Relaxed structures from a DFT study of an adlayer of SiCl on W(110)

They can include metastable forms and reference structures, such as a clean host or a free molecule. Learned potentials proposed many of the starting structures, and made any amorphous part.

A slab (Cl10Si10W64), relaxed in rev-vdW-DF2 with the first 32 atoms held:
84
Lattice="10.9878 0 0 -3.6626 10.3594 0 0 0 25" pbc="T T F"
W 0 0 6
W 2.747 0 6
W 5.494 0 6
W 8.241 0 6
W -0.916 2.59 6
W 1.831 2.59 6
W 4.578 2.59 6
W 7.325 2.59 6
W -1.831 5.18 6
W 0.916 5.18 6
W 3.663 5.18 6
W 6.41 5.18 6
W -2.747 7.769 6
W 0 7.769 6
W 2.747 7.769 6
W 5.494 7.769 6
W 0.916 1.295 8.243
W 3.663 1.295 8.243
W 6.41 1.295 8.243
W 9.156 1.295 8.243
W 0 3.885 8.243
W 2.747 3.885 8.243
W 5.494 3.885 8.243
W 8.241 3.885 8.243
W -0.916 6.475 8.243
W 1.831 6.475 8.243
W 4.578 6.475 8.243
W 7.325 6.475 8.243
W -1.831 9.064 8.243
W 0.916 9.064 8.243
W 3.663 9.064 8.243
W 6.41 9.064 8.243
W -0.003 7.772 10.444
W -3.659 10.357 10.444
W 5.499 0.002 10.472
W 8.238 0.008 10.481
W 1.831 2.595 10.471
W 4.564 2.57 10.5
W 7.311 2.6 10.501
W 10.064 2.59 10.481
W 0.924 5.18 10.481
W 3.677 5.169 10.501
W 6.423 5.199 10.5
W 9.156 5.175 10.471
W -2.742 7.776 10.472
W 2.749 7.761 10.481
W 5.489 7.767 10.471
W -0.92 10.353 10.472
W 0.919 1.284 12.674
W 3.648 1.274 12.727
W 9.191 1.271 12.682
W 0 3.885 12.712
W 5.494 3.884 12.702
W -0.918 6.486 12.674
W 1.797 6.498 12.682
W 7.34 6.496 12.727
W -1.832 9.065 12.708
W 0.905 9.063 12.675
W 3.662 9.064 12.712
W 6.421 9.065 12.674
W 6.42 1.287 12.779
W 2.736 3.892 12.78
W 8.252 3.877 12.779
W 4.568 6.482 12.779
Si -0.306 7.987 14.548
Si -3.359 10.145 14.547
Si 7.865 2.207 14.623
Si 4.601 2.628 14.586
Si 1.322 2.771 14.597
Si -1.327 4.999 14.597
Si 6.386 5.142 14.586
Si 3.128 5.558 14.624
Si 5.154 8.187 14.596
Si 2.172 9.943 14.597
Cl 8.224 1.954 16.627
Cl 4.542 2.542 16.636
Cl 1.256 2.796 16.638
Cl -1.262 4.979 16.638
Cl 6.441 5.224 16.636
Cl 2.759 5.819 16.625
Cl -0.439 8.081 16.588
Cl 5.112 8.239 16.637
Cl 2.215 9.887 16.638
Cl -3.227 10.052 16.588

A slab (Cl10Si10W64), relaxed in rev-vdW-DF2 with the first 32 atoms held:
84
Lattice="10.9878 0 0 -3.6626 10.3594 0 0 0 25" pbc="T T F"
W 0 0 6
W 2.747 0 6
W 5.494 0 6
W 8.241 0 6
W -0.916 2.59 6
W 1.831 2.59 6
W 4.578 2.59 6
W 7.325 2.59 6
W -1.831 5.18 6
W 0.916 5.18 6
W 3.663 5.18 6
W 6.41 5.18 6
W -2.747 7.769 6
W 0 7.769 6
W 2.747 7.769 6
W 5.494 7.769 6
W 0.916 1.295 8.243
W 3.663 1.295 8.243
W 6.41 1.295 8.243
W 9.156 1.295 8.243
W 0 3.885 8.243
W 2.747 3.885 8.243
W 5.494 3.885 8.243
W 8.241 3.885 8.243
W -0.916 6.475 8.243
W 1.831 6.475 8.243
W 4.578 6.475 8.243
W 7.325 6.475 8.243
W -1.831 9.064 8.243
W 0.916 9.064 8.243
W 3.663 9.064 8.243
W 6.41 9.064 8.243
W 6.406 5.182 10.444
W 2.751 7.767 10.444
W 2.732 0.01 10.501
W 5.486 -0.001 10.481
W 8.241 0.005 10.472
W -0.901 2.579 10.501
W 1.845 2.609 10.499
W 4.578 2.585 10.471
W 7.333 2.59 10.481
W -1.829 5.172 10.481
W 0.911 5.178 10.471
W 3.667 5.186 10.472
W -2.742 7.772 10.471
W -0.002 7.777 10.481
W 5.49 7.763 10.472
W 7.311 10.34 10.499
W 0.916 1.295 12.703
W 6.409 1.295 12.712
W 2.762 3.905 12.727
W 5.491 3.895 12.674
W 8.206 3.909 12.683
W -0.916 6.475 12.712
W 1.842 6.475 12.674
W 4.578 6.474 12.708
W 7.314 6.474 12.674
W 0.95 9.04 12.682
W 6.395 9.043 12.727
W 3.666 9.053 12.674
W 3.673 1.287 12.779
W 9.145 1.302 12.78
W -0.011 3.893 12.78
W -1.821 9.057 12.779
Si 6.108 5.393 14.548
Si 3.052 7.554 14.548
Si 0.018 0.041 14.586
Si 7.731 0.182 14.597
Si 5.085 2.408 14.597
Si 1.802 2.557 14.587
Si 9.534 2.971 14.624
Si 0.575 5.599 14.597
Si -2.407 7.355 14.597
Si -0.379 9.979 14.623
Cl 7.666 0.203 16.638
Cl 5.148 2.386 16.637
Cl 1.863 2.637 16.636
Cl 9.171 3.227 16.627
Cl 5.977 5.486 16.588
Cl 0.532 5.654 16.638
Cl -2.366 7.301 16.637
Cl 3.188 7.457 16.588
Cl -0.014 9.722 16.625
Cl 7.29 10.316 16.636

A slab (Cl10Si10W64), relaxed in rev-vdW-DF2 with the first 32 atoms held:
84
Lattice="10.9878 0 0 -3.6626 10.3594 0 0 0 25" pbc="T T F"
W 0 0 6
W 2.747 0 6
W 5.494 0 6
W 8.241 0 6
W -0.916 2.59 6
W 1.831 2.59 6
W 4.578 2.59 6
W 7.325 2.59 6
W -1.831 5.18 6
W 0.916 5.18 6
W 3.663 5.18 6
W 6.41 5.18 6
W -2.747 7.769 6
W 0 7.769 6
W 2.747 7.769 6
W 5.494 7.769 6
W 0.916 1.295 8.243
W 3.663 1.295 8.243
W 6.41 1.295 8.243
W 9.156 1.295 8.243
W 0 3.885 8.243
W 2.747 3.885 8.243
W 5.494 3.885 8.243
W 8.241 3.885 8.243
W -0.916 6.475 8.243
W 1.831 6.475 8.243
W 4.578 6.475 8.243
W 7.325 6.475 8.243
W -1.831 9.064 8.243
W 0.916 9.064 8.243
W 3.663 9.064 8.243
W 6.41 9.064 8.243
W 5.509 0.019 10.489
W 1.827 2.584 10.511
W 4.554 2.591 10.471
W 7.312 2.581 10.48
W 10.065 2.597 10.464
W -1.818 5.2 10.489
W 0.926 5.157 10.471
W 3.655 5.169 10.474
W 6.408 5.185 10.465
W -0.004 7.754 10.48
W 2.752 7.77 10.465
W 5.491 7.766 10.524
W 8.224 7.775 10.475
W 4.589 10.346 10.475
W 7.317 10.347 10.46
W -0.907 10.354 10.464
W 0.891 1.261 12.658
W 6.394 1.29 12.695
W 9.148 1.311 12.688
W 5.482 3.881 12.676
W 8.237 3.925 12.683
W -0.915 6.458 12.695
W 1.833 6.462 12.676
W 4.573 6.467 12.731
W -1.814 9.061 12.688
W 0.955 9.074 12.683
W 3.649 1.268 12.759
W -0.02 3.864 12.759
W 2.773 3.921 12.784
W 7.32 6.48 12.75
W 3.67 9.061 12.751
W 6.46 9.135 12.777
Si 8.159 0.17 14.587
Si 1.767 2.494 14.572
Si 4.568 2.695 14.592
Si 9.451 2.922 14.596
Si 6.804 4.77 14.576
Si 1.024 5.202 14.592
Si -2.559 7.747 14.587
Si 5.489 7.757 14.607
Si 2.23 8.005 14.576
Si -0.396 9.881 14.596
Cl -2.105 7.329 16.546
Cl 7.628 0.455 16.55
Cl 1.471 2.078 16.56
Cl 4.692 2.559 16.634
Cl 9.431 3.061 16.633
Cl 6.735 4.898 16.61
Cl 0.864 5.273 16.636
Cl 2.375 7.987 16.61
Cl -0.263 9.906 16.633
Cl 5.61 7.928 16.661

A slab (Cl12Si12W64), relaxed in rev-vdW-DF2 with the first 32 atoms held:
88
Lattice="10.9878 0 0 -3.6626 10.3594 0 0 0 25" pbc="T T F"
W 0 0 6
W 2.747 0 6
W 5.494 0 6
W 8.241 0 6
W -0.916 2.59 6
W 1.831 2.59 6
W 4.578 2.59 6
W 7.325 2.59 6
W -1.831 5.18 6
W 0.916 5.18 6
W 3.663 5.18 6
W 6.41 5.18 6
W -2.747 7.769 6
W 0 7.769 6
W 2.747 7.769 6
W 5.494 7.769 6
W 0.916 1.295 8.243
W 3.663 1.295 8.243
W 6.41 1.295 8.243
W 9.156 1.295 8.243
W 0 3.885 8.243
W 2.747 3.885 8.243
W 5.494 3.885 8.243
W 8.241 3.885 8.243
W -0.916 6.475 8.243
W 1.831 6.475 8.243
W 4.578 6.475 8.243
W 7.325 6.475 8.243
W -1.831 9.064 8.243
W 0.916 9.064 8.243
W 3.663 9.064 8.243
W 6.41 9.064 8.243
W 2.747 0 10.471
W 5.491 0.003 10.482
W 8.241 0 10.465
W -0.915 2.59 10.465
W 1.835 2.588 10.482
W 4.579 2.59 10.471
W 7.322 2.593 10.482
W 0.916 5.18 10.465
W 3.666 5.178 10.482
W 6.41 5.18 10.471
W 9.153 5.183 10.482
W -2.746 7.77 10.471
W -0.003 7.772 10.482
W 2.747 7.77 10.465
W 5.498 7.767 10.482
W -3.659 10.357 10.482
W 3.663 1.296 12.698
W 9.157 1.295 12.653
W 0.001 3.885 12.653
W 5.494 3.885 12.698
W 1.832 6.475 12.653
W 7.326 6.475 12.698
W -1.831 9.065 12.698
W 3.663 9.065 12.653
W 0.919 1.294 12.767
W 6.407 1.297 12.768
W 2.751 3.883 12.767
W 8.239 3.887 12.767
W -0.918 6.477 12.768
W 4.582 6.473 12.767
W 0.914 9.067 12.768
W 6.413 9.063 12.767
Si 2.75 -0.001 14.568
Si 10.405 0.414 14.623
Si 7.912 2.177 14.624
Si 4.582 2.588 14.568
Si 1.249 3.003 14.623
Si -1.245 4.767 14.624
Si 6.413 5.179 14.568
Si 3.08 5.593 14.623
Si 0.586 7.356 14.624
Si -2.745 7.769 14.568
Si 4.911 8.183 14.623
Si 2.417 9.946 14.624
Cl 2.748 0 16.605
Cl 4.58 2.59 16.605
Cl 6.411 5.179 16.605
Cl -2.746 7.769 16.605
Cl 10.459 0.376 16.664
Cl 7.858 2.215 16.665
Cl 1.302 2.966 16.664
Cl -1.298 4.805 16.665
Cl 3.134 5.556 16.664
Cl 0.533 7.394 16.665
Cl 4.965 8.146 16.664
Cl 2.365 9.984 16.665

A slab (Cl12Si12W64), relaxed in rev-vdW-DF2 with the first 32 atoms held:
88
Lattice="10.9878 0 0 -3.6626 10.3594 0 0 0 25" pbc="T T F"
W 0 0 6
W 2.747 0 6
W 5.494 0 6
W 8.241 0 6
W -0.916 2.59 6
W 1.831 2.59 6
W 4.578 2.59 6
W 7.325 2.59 6
W -1.831 5.18 6
W 0.916 5.18 6
W 3.663 5.18 6
W 6.41 5.18 6
W -2.747 7.769 6
W 0 7.769 6
W 2.747 7.769 6
W 5.494 7.769 6
W 0.916 1.295 8.243
W 3.663 1.295 8.243
W 6.41 1.295 8.243
W 9.156 1.295 8.243
W 0 3.885 8.243
W 2.747 3.885 8.243
W 5.494 3.885 8.243
W 8.241 3.885 8.243
W -0.916 6.475 8.243
W 1.831 6.475 8.243
W 4.578 6.475 8.243
W 7.325 6.475 8.243
W -1.831 9.064 8.243
W 0.916 9.064 8.243
W 3.663 9.064 8.243
W 6.41 9.064 8.243
W 5.488 0.006 10.466
W 8.236 -0.001 10.494
W 1.831 2.59 10.468
W 4.579 2.594 10.486
W 7.325 2.59 10.474
W 10.072 2.586 10.486
W -1.826 5.173 10.466
W 0.921 5.189 10.491
W 3.667 5.182 10.468
W 6.414 5.18 10.494
W 0 7.77 10.456
W 2.747 7.785 10.469
W 5.494 7.769 10.482
W 8.241 7.754 10.469
W -0.921 10.35 10.491
W 7.32 10.357 10.468
W 4.51 6.482 12.639
W 6.477 9.057 12.639
W 0.928 1.282 12.675
W 6.405 1.302 12.692
W 2.735 3.897 12.675
W 8.245 3.877 12.692
W -0.929 6.482 12.677
W 1.812 6.49 12.74
W -1.812 9.049 12.74
W 0.929 9.057 12.677
W 3.664 1.316 12.771
W 9.153 1.277 12.802
W -0.002 3.864 12.771
W 5.497 3.903 12.802
W 7.342 6.466 12.759
W 3.646 9.073 12.759
Si 5.418 0.04 14.552
Si 2.158 0.326 14.626
Si -0.299 2.187 14.644
Si 7.325 2.59 14.568
Si 3.961 2.992 14.644
Si 1.504 4.854 14.626
Si -1.755 5.14 14.552
Si -0.002 7.771 14.553
Si 5.832 5.582 14.691
Si 5.156 9.959 14.691
Si 4.239 7.637 14.845
Si 6.749 7.902 14.845
Cl 7.324 2.59 16.6
Cl -1.83 5.181 16.583
Cl -0.001 7.77 16.59
Cl 1.829 10.358 16.583
Cl 2.196 0.323 16.667
Cl -0.323 2.269 16.681
Cl 3.984 2.911 16.681
Cl 1.465 4.858 16.667
Cl 3.298 7.427 16.658
Cl 7.689 8.113 16.658
Cl 5.854 5.4 16.752
Cl 5.133 10.139 16.752

A slab (Cl13Si13W64), relaxed in rev-vdW-DF2 with the first 32 atoms held:
90
Lattice="10.9878 0 0 -3.6626 10.3594 0 0 0 25" pbc="T T F"
W 0 0 6
W 2.747 0 6
W 5.494 0 6
W 8.241 0 6
W -0.916 2.59 6
W 1.831 2.59 6
W 4.578 2.59 6
W 7.325 2.59 6
W -1.831 5.18 6
W 0.916 5.18 6
W 3.663 5.18 6
W 6.41 5.18 6
W -2.747 7.769 6
W 0 7.769 6
W 2.747 7.769 6
W 5.494 7.769 6
W 0.916 1.295 8.243
W 3.663 1.295 8.243
W 6.41 1.295 8.243
W 9.156 1.295 8.243
W 0 3.885 8.243
W 2.747 3.885 8.243
W 5.494 3.885 8.243
W 8.241 3.885 8.243
W -0.916 6.475 8.243
W 1.831 6.475 8.243
W 4.578 6.475 8.243
W 7.325 6.475 8.243
W -1.831 9.064 8.243
W 0.916 9.064 8.243
W 3.663 9.064 8.243
W 6.41 9.064 8.243
W 6.398 5.163 10.433
W 0.005 -0.001 10.489
W -0.903 2.594 10.482
W 1.821 2.603 10.492
W 4.572 2.582 10.453
W 7.331 2.576 10.467
W -1.82 5.176 10.479
W 0.908 5.18 10.487
W 3.648 5.181 10.467
W -0.002 7.775 10.489
W 2.746 7.783 10.482
W 5.487 7.779 10.479
W 8.233 7.759 10.491
W -0.919 10.355 10.482
W 1.847 10.354 10.492
W 4.581 10.352 10.487
W 5.494 3.886 12.635
W 7.283 6.415 12.626
W 3.674 1.312 12.656
W 9.173 1.285 12.669
W 8.228 3.877 12.689
W 1.817 6.487 12.669
W 4.575 6.46 12.689
W -1.82 9.081 12.703
W 0.95 1.298 12.785
W 6.403 1.329 12.776
W -0.002 3.914 12.779
W 2.781 3.89 12.776
W -0.928 6.491 12.773
W 0.906 9.098 12.786
W 3.69 9.072 12.779
W 6.429 9.058 12.773
Si 8.123 7.603 14.516
Si 7.965 0.375 14.606
Si 4.882 0.511 14.636
Si 2.517 2.184 14.636
Si -0.708 2.337 14.595
Si 6.784 3.15 14.607
Si 4.372 4.856 14.607
Si -1.686 4.956 14.619
Si 1.361 5.045 14.606
Si 5.232 7.833 14.62
Si 2.438 7.881 14.595
Si -0.36 8.113 14.668
Si -3.219 10.136 14.668
Cl 7.72 7.034 16.421
Cl 8.012 0.366 16.64
Cl -0.637 2.279 16.628
Cl 6.858 3.203 16.649
Cl 4.395 4.947 16.649
Cl 1.335 5.086 16.64
Cl 2.361 7.928 16.628
Cl 4.938 0.507 16.673
Cl 2.495 2.236 16.673
Cl -1.556 4.942 16.66
Cl 5.177 7.953 16.661
Cl -0.532 8.214 16.715
Cl -3.065 10.006 16.715

A slab (Cl13Si13W64), relaxed in rev-vdW-DF2 with the first 32 atoms held:
90
Lattice="10.9878 0 0 -3.6626 10.3594 0 0 0 25" pbc="T T F"
W 0 0 6
W 2.747 0 6
W 5.494 0 6
W 8.241 0 6
W -0.916 2.59 6
W 1.831 2.59 6
W 4.578 2.59 6
W 7.325 2.59 6
W -1.831 5.18 6
W 0.916 5.18 6
W 3.663 5.18 6
W 6.41 5.18 6
W -2.747 7.769 6
W 0 7.769 6
W 2.747 7.769 6
W 5.494 7.769 6
W 0.916 1.295 8.243
W 3.663 1.295 8.243
W 6.41 1.295 8.243
W 9.156 1.295 8.243
W 0 3.885 8.243
W 2.747 3.885 8.243
W 5.494 3.885 8.243
W 8.241 3.885 8.243
W -0.916 6.475 8.243
W 1.831 6.475 8.243
W 4.578 6.475 8.243
W 7.325 6.475 8.243
W -1.831 9.064 8.243
W 0.916 9.064 8.243
W 3.663 9.064 8.243
W 6.41 9.064 8.243
W 0.012 0.016 10.433
W 5.502 0 10.487
W 8.23 0.003 10.479
W -0.921 2.603 10.467
W 1.837 2.598 10.453
W 4.588 2.577 10.493
W 7.313 2.586 10.482
W -1.834 5.187 10.487
W 0.9 5.185 10.492
W 3.666 5.184 10.482
W 6.404 5.18 10.489
W -2.74 7.76 10.479
W 0.001 7.756 10.482
W 2.749 7.765 10.489
W 5.501 7.78 10.49
W -0.901 10.358 10.467
W 0.915 1.294 12.635
W 6.453 9.124 12.625
W 9.17 1.302 12.689
W 2.735 3.868 12.656
W 8.225 3.894 12.668
W 4.566 6.459 12.703
W -1.828 9.078 12.69
W 0.931 9.052 12.669
W 3.628 1.29 12.776
W 6.411 1.268 12.78
W 0.007 3.85 12.776
W 5.459 3.884 12.786
W 1.84 6.442 12.785
W -0.944 6.466 12.779
W 7.305 6.48 12.773
W 3.676 9.05 12.774
Si 5.609 7.939 14.515
Si 5.048 0.136 14.606
Si 8.091 0.229 14.621
Si 2.039 0.323 14.607
Si -0.375 2.029 14.607
Si 7.114 2.848 14.595
Si 3.891 2.996 14.636
Si 1.528 4.67 14.636
Si -1.556 4.803 14.606
Si -2.489 7.705 14.62
Si 0.306 7.658 14.594
Si 5.961 5.407 14.669
Si 3.103 7.43 14.668
Cl 6.015 8.514 16.418
Cl 5.073 0.094 16.64
Cl 2.013 0.229 16.649
Cl -0.447 1.976 16.649
Cl 7.042 2.907 16.629
Cl -1.601 4.812 16.64
Cl 0.382 7.612 16.628
Cl 7.963 0.245 16.662
Cl 3.912 2.943 16.673
Cl 1.474 4.677 16.673
Cl 5.804 5.538 16.716
Cl 3.276 7.336 16.714
Cl -2.435 7.581 16.661

A slab (Cl13Si13W64), relaxed in rev-vdW-DF2 with the first 32 atoms held:
90
Lattice="10.9878 0 0 -3.6626 10.3594 0 0 0 25" pbc="T T F"
W 0 0 6
W 2.747 0 6
W 5.494 0 6
W 8.241 0 6
W -0.916 2.59 6
W 1.831 2.59 6
W 4.578 2.59 6
W 7.325 2.59 6
W -1.831 5.18 6
W 0.916 5.18 6
W 3.663 5.18 6
W 6.41 5.18 6
W -2.747 7.769 6
W 0 7.769 6
W 2.747 7.769 6
W 5.494 7.769 6
W 0.916 1.295 8.243
W 3.663 1.295 8.243
W 6.41 1.295 8.243
W 9.156 1.295 8.243
W 0 3.885 8.243
W 2.747 3.885 8.243
W 5.494 3.885 8.243
W 8.241 3.885 8.243
W -0.916 6.475 8.243
W 1.831 6.475 8.243
W 4.578 6.475 8.243
W 7.325 6.475 8.243
W -1.831 9.064 8.243
W 0.916 9.064 8.243
W 3.663 9.064 8.243
W 6.41 9.064 8.243
W 5.492 7.766 10.447
W 2.734 0.007 10.475
W 5.476 0.014 10.479
W 10.985 0 10.478
W -0.905 2.569 10.506
W 1.827 2.594 10.51
W 4.571 2.606 10.484
W 7.333 2.587 10.472
W -1.81 5.168 10.452
W 0.93 5.175 10.511
W 3.651 5.19 10.492
W 6.408 5.185 10.453
W 0.011 7.77 10.478
W 2.749 7.773 10.495
W 8.238 7.757 10.457
W 4.576 10.355 10.48
W 8.225 3.921 12.633
W 6.369 9.043 12.646
W 3.668 1.315 12.736
W 6.438 1.3 12.652
W 5.516 3.923 12.709
W 7.375 6.442 12.67
W -0.924 6.471 12.676
W 4.639 6.501 12.67
W -1.862 9.027 12.723
W 0.873 9.069 12.686
W 3.642 9.082 12.651
W 0.924 1.262 12.768
W 9.129 1.266 12.818
W -0.035 3.878 12.804
W 2.747 3.91 12.781
W 1.825 6.521 12.87
Si 5.22 0.249 14.598
Si 1.448 2.809 14.648
Si 4.344 2.87 14.62
Si 3.545 5.532 14.608
Si -2.214 7.313 14.62
Si 6.036 7.398 14.598
Si -1.075 10.332 14.593
Si 7.005 10.347 14.587
Si 9.424 3.02 14.691
Si 0.225 5.581 14.663
Si 6.951 3.707 14.819
Si 1.783 8.129 14.908
Si 7.443 1.441 15.044
Cl 3.795 8.908 15.134
Cl 10.648 0.08 16.627
Cl 4.634 2.538 16.645
Cl 6.891 4.753 16.597
Cl -0.83 10.277 16.626
Cl 1.581 2.749 16.679
Cl 0.292 5.517 16.688
Cl 3.496 5.53 16.656
Cl -2.069 7.435 16.658
Cl 5.863 7.569 16.66
Cl 9.532 3.091 16.752
Cl 1.495 8.231 16.983
Cl 7.406 0.83 17.075

A slab (Cl13Si13W64), relaxed in rev-vdW-DF2 with the first 32 atoms held:
90
Lattice="10.9878 0 0 -3.6626 10.3594 0 0 0 25" pbc="T T F"
W 0 0 6
W 2.747 0 6
W 5.494 0 6
W 8.241 0 6
W -0.916 2.59 6
W 1.831 2.59 6
W 4.578 2.59 6
W 7.325 2.59 6
W -1.831 5.18 6
W 0.916 5.18 6
W 3.663 5.18 6
W 6.41 5.18 6
W -2.747 7.769 6
W 0 7.769 6
W 2.747 7.769 6
W 5.494 7.769 6
W 0.916 1.295 8.243
W 3.663 1.295 8.243
W 6.41 1.295 8.243
W 9.156 1.295 8.243
W 0 3.885 8.243
W 2.747 3.885 8.243
W 5.494 3.885 8.243
W 8.241 3.885 8.243
W -0.916 6.475 8.243
W 1.831 6.475 8.243
W 4.578 6.475 8.243
W 7.325 6.475 8.243
W -1.831 9.064 8.243
W 0.916 9.064 8.243
W 3.663 9.064 8.243
W 6.41 9.064 8.243
W 0.005 0.008 10.456
W 2.762 0.001 10.47
W 8.236 0.004 10.489
W -0.919 2.604 10.47
W 1.833 2.593 10.455
W 4.586 2.578 10.49
W 7.312 2.586 10.482
W 0.902 5.183 10.49
W 3.66 5.176 10.463
W 6.412 5.176 10.479
W 9.151 5.19 10.483
W -2.741 7.766 10.49
W 0.001 7.756 10.482
W 2.742 7.771 10.479
W 5.504 7.784 10.498
W 1.843 10.357 10.483
W 2.737 3.87 12.639
W 4.514 6.383 12.6
W 0.916 1.295 12.651
W 6.395 1.268 12.749
W 9.14 1.337 12.714
W 8.227 3.9 12.66
W -0.936 6.452 12.749
W -1.786 9.063 12.714
W 0.935 9.056 12.66
W 6.484 9.171 12.655
W 3.646 1.301 12.778
W 0.012 3.871 12.778
W 5.482 3.88 12.816
W 1.832 6.462 12.816
W 7.287 6.506 12.79
W 3.704 9.039 12.789
Si 5.506 7.787 14.473
Si 5.092 0.113 14.603
Si 2.114 0.365 14.612
Si -0.361 2.114 14.612
Si 7.172 2.81 14.58
Si 3.893 3.025 14.642
Si 1.555 4.678 14.642
Si -1.592 4.839 14.603
Si 0.26 7.698 14.58
Si 8.006 0.235 14.666
Si 5.927 5.449 14.701
Si 3.162 7.405 14.701
Si -2.446 7.626 14.666
Cl 6.72 9.504 15.239
Cl 5.142 0.084 16.637
Cl 7.128 2.766 16.621
Cl -1.635 4.876 16.637
Cl 0.234 7.642 16.621
Cl 2.074 0.263 16.66
Cl -0.444 2.043 16.66
Cl 3.945 2.955 16.68
Cl 1.471 4.704 16.68
Cl 8.239 7.612 16.738
Cl 4.43 10.303 16.738
Cl 5.838 5.533 16.767
Cl 3.273 7.346 16.767

A slab (Cl14Si14W64), relaxed in rev-vdW-DF2 with the first 32 atoms held:
92
Lattice="10.9878 0 0 -3.6626 10.3594 0 0 0 25" pbc="T T F"
W 0 0 6
W 2.747 0 6
W 5.494 0 6
W 8.241 0 6
W -0.916 2.59 6
W 1.831 2.59 6
W 4.578 2.59 6
W 7.325 2.59 6
W -1.831 5.18 6
W 0.916 5.18 6
W 3.663 5.18 6
W 6.41 5.18 6
W -2.747 7.769 6
W 0 7.769 6
W 2.747 7.769 6
W 5.494 7.769 6
W 0.916 1.295 8.243
W 3.663 1.295 8.243
W 6.41 1.295 8.243
W 9.156 1.295 8.243
W 0 3.885 8.243
W 2.747 3.885 8.243
W 5.494 3.885 8.243
W 8.241 3.885 8.243
W -0.916 6.475 8.243
W 1.831 6.475 8.243
W 4.578 6.475 8.243
W 7.325 6.475 8.243
W -1.831 9.064 8.243
W 0.916 9.064 8.243
W 3.663 9.064 8.243
W 6.41 9.064 8.243
W 4.578 2.59 10.438
W 2.747 7.769 10.438
W 0 0 10.47
W 2.739 0.018 10.486
W 5.494 0 10.48
W -0.916 2.59 10.504
W 1.835 2.607 10.486
W 7.322 2.572 10.485
W -1.831 5.18 10.471
W 0.909 5.197 10.486
W 3.662 5.18 10.48
W 6.417 5.162 10.486
W -2.747 7.77 10.504
W 0.004 7.787 10.486
W 5.491 7.752 10.486
W 4.586 10.342 10.486
W 3.753 1.33 12.666
W 6.462 1.262 12.734
W 9.217 1.257 12.707
W -0.061 3.923 12.707
W 2.695 3.918 12.735
W 5.403 3.85 12.666
W 4.631 6.441 12.735
W 7.386 6.436 12.707
W 1.923 6.51 12.667
W 3.572 9.03 12.666
W -1.893 9.103 12.707
W 0.863 9.098 12.735
W 0.947 1.343 12.754
W 8.209 3.836 12.754
W -0.884 6.523 12.753
W 6.378 9.016 12.754
Si 2.732 0.238 14.543
Si 6.427 4.939 14.543
Si 0.901 5.419 14.543
Si 4.596 10.118 14.544
Si 0 0 14.572
Si -1.829 5.178 14.571
Si 8.048 2.302 14.694
Si 1.108 2.876 14.695
Si 6.218 7.482 14.694
Si -0.726 8.056 14.694
Si 5.366 1.786 14.901
Si 3.793 3.392 14.901
Si 3.534 6.965 14.901
Si 1.961 8.572 14.899
Cl 2.864 0.656 16.538
Cl 6.294 4.521 16.538
Cl 1.033 5.837 16.538
Cl 4.462 9.701 16.538
Cl 0.001 0 16.598
Cl -1.831 5.179 16.597
Cl 8.587 2.298 16.669
Cl 0.57 2.88 16.669
Cl 6.757 7.477 16.668
Cl -1.263 8.061 16.669
Cl 5.713 1.456 16.936
Cl 3.445 3.721 16.936
Cl 3.883 6.637 16.936
Cl 1.612 8.901 16.934

A slab (Cl14Si14W64), relaxed in rev-vdW-DF2 with the first 32 atoms held:
92
Lattice="10.9878 0 0 -3.6626 10.3594 0 0 0 25" pbc="T T F"
W 0 0 6
W 2.747 0 6
W 5.494 0 6
W 8.241 0 6
W -0.916 2.59 6
W 1.831 2.59 6
W 4.578 2.59 6
W 7.325 2.59 6
W -1.831 5.18 6
W 0.916 5.18 6
W 3.663 5.18 6
W 6.41 5.18 6
W -2.747 7.769 6
W 0 7.769 6
W 2.747 7.769 6
W 5.494 7.769 6
W 0.916 1.295 8.243
W 3.663 1.295 8.243
W 6.41 1.295 8.243
W 9.156 1.295 8.243
W 0 3.885 8.243
W 2.747 3.885 8.243
W 5.494 3.885 8.243
W 8.241 3.885 8.243
W -0.916 6.475 8.243
W 1.831 6.475 8.243
W 4.578 6.475 8.243
W 7.325 6.475 8.243
W -1.831 9.064 8.243
W 0.916 9.064 8.243
W 3.663 9.064 8.243
W 6.41 9.064 8.243
W 0 7.764 10.441
W 5.487 7.767 10.438
W 5.473 0.004 10.504
W 10.969 -0.001 10.478
W 1.836 2.584 10.501
W 4.581 2.585 10.482
W 7.327 2.585 10.492
W 10.064 2.594 10.468
W -1.808 5.179 10.478
W 0.936 5.189 10.486
W 3.676 5.188 10.492
W 6.425 5.176 10.481
W -2.741 7.774 10.462
W 2.752 7.767 10.496
W -0.925 10.349 10.487
W 4.554 10.356 10.489
W 6.408 8.988 12.641
W 9.156 1.239 12.737
W 0.862 1.331 12.696
W 2.772 3.846 12.714
W 0.015 3.922 12.727
W 8.256 3.861 12.731
W 5.465 3.956 12.703
W 7.373 6.449 12.688
W -0.903 6.547 12.671
W 4.621 6.562 12.716
W 0.908 8.945 12.668
W -1.878 9.093 12.716
W 3.604 9.118 12.735
W 3.631 1.247 12.781
W 6.378 1.381 12.758
W 1.884 6.431 12.759
Si 8.999 5.409 14.524
Si 1.561 10.297 14.531
Si 7.08 10.29 14.54
Si -0.923 2.63 14.565
Si 4.362 2.689 14.611
Si 3.845 5.252 14.566
Si 2.216 0.518 14.69
Si 7.763 0.53 14.715
Si 6.893 3.324 14.685
Si 1.31 4.609 14.69
Si 6.496 7.214 14.818
Si 0.997 7.27 14.933
Si -1.052 8.196 14.884
Si 4.489 8.249 14.869
Cl -1.396 5.422 16.477
Cl 6.704 9.928 16.525
Cl 1.212 9.983 16.52
Cl 4.435 2.523 16.646
Cl 10.031 2.521 16.591
Cl 7.03 3.886 16.647
Cl 1.531 4.043 16.645
Cl 4.165 5.433 16.561
Cl 7.56 0.924 16.733
Cl 1.98 1.007 16.669
Cl 6.837 6.893 16.845
Cl 3.984 8.34 16.882
Cl -1.543 8.373 16.907
Cl 1.331 7.018 16.992
